Relaxed structures: Si0.96875Ge0.03125/Si0.9375Sn0.0625 on Si(001)

Each layer is strained to the substrate's lattice, and an alloy is one quasirandom cell.

A superlattice of the two layers (GeSi93Sn2), relaxed in r2SCAN:
96
Lattice="7.682 0 0 0 7.682 0 0 0 32.9698" pbc="T T T"
Si 3.844 3.844 0.646
Si 7.681 3.856 0.669
Si 3.851 7.681 0.652
Si 7.674 7.669 0.676
Si 1.927 3.848 2.021
Si 5.757 3.848 2.026
Si 1.927 7.677 2.013
Si 5.757 7.677 2.036
Si 1.923 1.916 3.374
Si 5.76 1.923 3.389
Si 1.927 5.768 3.385
Si 5.756 5.76 3.4
Si 0.006 1.917 4.745
Si 3.836 1.917 4.748
Si 0.006 5.766 4.749
Si 3.836 5.766 4.759
Si 0.001 0.001 6.12
Si 3.84 0.003 6.124
Si 0.026 3.841 6.099
Si 3.816 3.839 6.103
Si 1.92 0.001 7.487
Si 5.763 0.001 7.488
Si 1.92 3.84 7.486
Ge 5.763 3.84 7.487
Si 1.92 1.921 8.852
Si 5.762 1.896 8.875
Si 1.92 5.762 8.85
Si 5.762 5.786 8.873
Si 0.006 1.917 10.224
Si 3.835 1.917 10.224
Si 0.005 5.765 10.224
Si 3.835 5.765 10.224
Si 0.008 0 11.589
Si 3.832 0 11.59
Si 0.001 3.84 11.584
Si 3.84 3.841 11.585
Si 5.762 0.001 12.939
Si 5.762 3.84 12.948
Si 1.919 0.001 12.961
Si 1.919 3.84 12.953
Si 1.919 1.921 14.323
Si 5.762 1.914 14.308
Si 1.917 5.76 14.318
Si 5.764 5.767 14.303
Si 3.847 1.915 15.678
Si 7.675 1.915 15.682
Si 3.847 5.765 15.668
Si 7.675 5.765 15.678
Si 3.855 3.846 17.024
Si 7.666 3.842 17.035
Si 3.842 7.675 17.045
Si 7.679 7.679 17.055
Si 1.925 3.846 18.356
Si 5.755 3.846 18.418
Si 1.925 7.675 18.415
Si 5.755 7.676 18.422
Si 1.934 1.951 19.729
Si 5.746 1.921 19.778
Si 1.921 5.727 19.754
Si 5.758 5.759 19.801
Si 0.021 1.944 21.082
Si 3.817 1.943 21.143
Si 0.02 5.734 21.143
Si 3.816 5.735 21.151
Si 0.111 0.03 22.406
Si 3.721 0 22.457
Si 0.003 3.803 22.518
Si 3.838 3.837 22.566
Si 1.891 0.029 23.902
Sn 5.779 0.025 23.92
Si 1.897 3.817 23.914
Si 5.785 3.805 23.922
Si 1.805 5.765 25.217
Si 1.915 1.926 25.335
Si 5.888 5.635 25.336
Si 5.759 2.037 25.453
Si 0.036 5.738 26.748
Si 0.024 1.944 26.756
Si 3.812 1.95 26.768
Sn 3.815 5.744 26.751
Si 0.005 0.003 28.104
Si 3.841 0.12 28.214
Si 0.038 3.839 28.151
Si 3.81 3.73 28.264
Si 1.898 0.025 29.528
Si 5.788 0.025 29.52
Si 5.789 3.821 29.525
Si 1.897 3.82 29.59
Si 1.889 1.907 30.942
Si 5.796 1.922 30.914
Si 1.92 5.777 30.894
Si 5.765 5.764 30.868
Si 3.849 5.767 32.248
Si 3.849 1.917 32.254
Si 7.676 1.917 32.314
Si 7.676 5.768 32.254
